Relaxed surfaces of Hf5AgSn3 (P63/mcm)

Miller indices refer to the conventional cell with roughly a = 8.6 Å, c = 5.8 Å. A slab's termination, or an adsorbate's site, needn't be the most stable one. Unless it was free, the lattice is the bulk crystal's, which may come from another functional.

A (10-10) slab (4 Ag, 20 Hf and 12 Sn atoms), relaxed in PBEsol with the first 12 atoms held:
36
Lattice="5.8087 0 0 0 8.5715 0 0 0 27.7374" pbc="T T F"
Sn 4.357 1.05 12.814
Hf 1.452 1.851 12.814
Ag 0 4.286 12.814
Ag 2.904 4.286 12.814
Hf 4.357 6.721 12.814
Sn 1.452 7.521 12.814
Hf 4.357 3.068 14.923
Hf 1.452 5.503 14.923
Hf 0 0 15.289
Hf 2.904 0 15.289
Sn 1.452 2.668 15.616
Sn 4.357 5.903 15.616
Sn 4.357 1.698 7.634
Sn 1.452 6.874 7.634
Hf 1.452 1.193 7.772
Hf 4.357 7.379 7.772
Hf 0 4.286 8.06
Hf 2.904 4.286 8.06
Sn 1.452 2.731 10.147
Sn 4.357 5.841 10.147
Hf 0 0 10.235
Hf 2.904 0 10.235
Hf 4.357 2.93 10.563
Hf 1.452 5.642 10.563
Sn 4.357 1.625 17.377
Sn 1.452 6.947 17.377
Hf 0 4.286 17.8
Hf 2.904 4.286 17.8
Hf 1.452 1.115 18.206
Hf 4.357 7.456 18.206
Hf 4.357 2.707 20.01
Hf 1.452 5.865 20.01
Ag 0 0 20.414
Ag 2.904 0 20.414
Sn 1.452 2.996 20.365
Sn 4.357 5.575 20.365

A (0001) slab (8 Ag, 40 Hf and 24 Sn atoms), relaxed in PBEsol:
72
Lattice="8.5715 0 0 0 14.8463 0 0 0 26.6174" pbc="T T F"
Ag 0.152 14.667 7.599
Hf 0.071 9.956 7.76
Hf 4.359 12.296 7.765
Sn 6.9 2.963 8.739
Sn 7.527 7.4 8.682
Sn 3.354 0.035 8.766
Sn 2.602 4.522 8.787
Sn 2.863 9.995 8.753
Sn 7.148 12.25 8.787
Hf 6.274 0.178 9.123
Hf 5.789 9.731 9.101
Hf 1.522 12.585 9.089
Hf 1.078 1.989 9.156
Hf 5.366 5.412 9.182
Hf 1.821 7.3 9.178
Hf 4.316 2.493 10.258
Hf 8.554 4.953 10.269
Ag 4.311 7.752 10.272
Hf 0.044 9.88 10.455
Hf 4.348 12.362 10.463
Ag 0.073 14.522 10.463
Hf 7.497 2.077 11.637
Hf 3.213 5.415 11.693
Hf 6.73 7.257 11.694
Hf 2.481 0.163 11.783
Sn 1.695 2.946 11.843
Sn 5.385 0.04 11.921
Sn 5.956 4.496 11.859
Sn 1.042 7.373 11.948
Hf 2.929 9.587 11.896
Hf 7.244 12.624 11.905
Sn 5.843 10.076 12.005
Sn 1.584 12.165 11.989
Ag 8.52 0.051 13.331
Hf 4.284 2.48 13.313
Hf 8.565 4.943 13.319
Ag 4.337 7.475 13.286
Hf 0.002 9.903 13.304
Hf 4.292 12.367 13.298
Sn 7.015 2.652 14.612
Sn 2.702 4.742 14.628
Hf 1.357 2.164 14.722
Hf 5.613 5.201 14.713
Sn 7.472 7.463 14.696
Sn 3.243 14.796 14.669
Hf 1.805 7.587 14.834
Sn 2.591 10.369 14.774
Sn 6.901 11.919 14.758
Hf 1.073 12.839 14.925
Hf 6.127 14.68 14.924
Hf 5.36 9.5 14.981
Hf 4.242 2.457 16.162
Hf 8.51 4.938 16.155
Ag 4.213 7.099 16.154
Ag 8.546 0.329 16.345
Hf 4.303 12.376 16.348
Hf 8.541 9.916 16.36
Hf 7.492 12.835 17.435
Hf 2.465 14.723 17.44
Hf 7.068 2.308 17.517
Hf 2.764 5.162 17.528
Hf 6.584 7.601 17.495
Hf 3.208 9.412 17.461
Sn 5.709 4.827 17.831
Sn 1.684 11.945 17.83
Sn 1.422 2.572 17.864
Sn 0.932 7.458 17.852
Sn 5.957 10.386 17.878
Sn 5.33 14.823 17.935
Hf 4.215 2.533 18.858
Hf 8.498 4.873 18.852
Ag 4.134 7.243 19.019

A (11-22) slab (10 Ag, 50 Hf and 30 Sn atoms), relaxed in PBEsol with the first 24 atoms held:
90
Lattice="10.3543 0 0 0 14.8463 0 0 0 25.8429" pbc="T T F"
Hf 1.533 5.314 11.036
Hf 1.533 9.532 11.036
Sn 6.572 7.423 11.13
Sn 10.01 0 12.309
Hf 4.695 2.109 12.402
Hf 4.695 12.737 12.402
Sn 9.541 4.621 12.627
Sn 9.541 10.225 12.627
Hf 4.171 7.423 12.757
Ag 6.517 0 12.921
Hf 1.34 2.474 12.921
Hf 6.517 4.949 12.921
Ag 1.34 7.423 12.921
Hf 6.517 9.898 12.921
Hf 1.34 12.372 12.921
Hf 8.864 7.423 13.085
Sn 3.494 4.621 13.216
Sn 3.494 10.225 13.216
Hf 8.34 2.109 13.441
Hf 8.34 12.737 13.441
Sn 3.024 0 13.534
Sn 6.462 7.423 14.713
Hf 1.147 5.314 14.807
Hf 1.147 9.532 14.807
Sn 6.507 0 7.575
Sn 6.152 4.732 7.619
Sn 6.152 10.115 7.619
Ag 3.678 0 7.677
Ag 8.471 7.423 7.841
Hf 1.644 1.972 7.925
Hf 1.644 12.875 7.925
Hf 8.188 2.493 8.193
Sn 0.188 4.554 8.178
Hf 3.178 4.935 8.242
Hf 3.178 9.912 8.242
Sn 0.188 10.292 8.178
Hf 8.188 12.353 8.193
Hf 1.018 7.423 8.268
Hf 5.609 7.423 8.404
Sn 9.959 0 8.474
Hf 5.004 2.317 8.711
Hf 5.004 12.529 8.711
Hf 8.201 5.34 9.779
Hf 8.201 9.506 9.779
Sn 3.24 7.423 9.979
Hf 2.005 0 10.448
Ag 4.906 0 10.353
Hf 7.732 0 10.386
Sn 2.743 2.833 10.388
Sn 2.743 12.014 10.388
Hf 10.068 2.446 10.455
Hf 4.902 4.957 10.549
Hf 4.902 9.889 10.549
Hf 10.068 12.4 10.455
Ag 9.945 7.423 10.569
Sn 7.057 2.838 10.862
Sn 7.057 12.008 10.862
Sn 5.977 2.838 14.98
Sn 5.977 12.008 14.98
Hf 8.133 4.957 15.294
Ag 3.09 7.423 15.274
Hf 8.133 9.889 15.294
Hf 0.675 0 15.395
Hf 2.966 2.446 15.388
Hf 2.966 12.4 15.388
Hf 5.303 0 15.457
Ag 8.129 0 15.49
Sn 10.292 2.833 15.455
Sn 10.292 12.014 15.455
Sn 9.794 7.423 15.864
Hf 4.834 5.34 16.064
Hf 4.834 9.506 16.064
Hf 8.031 2.317 17.132
Hf 8.031 12.529 17.132
Sn 3.076 0 17.369
Hf 7.426 7.423 17.439
Hf 4.846 2.493 17.649
Hf 9.856 4.935 17.601
Hf 1.662 7.423 17.575
Hf 9.856 9.912 17.601
Hf 4.846 12.353 17.649
Sn 2.493 4.554 17.665
Sn 2.493 10.292 17.665
Hf 1.037 1.972 17.918
Hf 1.037 12.875 17.918
Ag 4.563 7.423 18.002
Ag 9.356 0 18.166
Sn 6.883 4.732 18.224
Sn 6.883 10.115 18.224
Sn 6.527 0 18.268
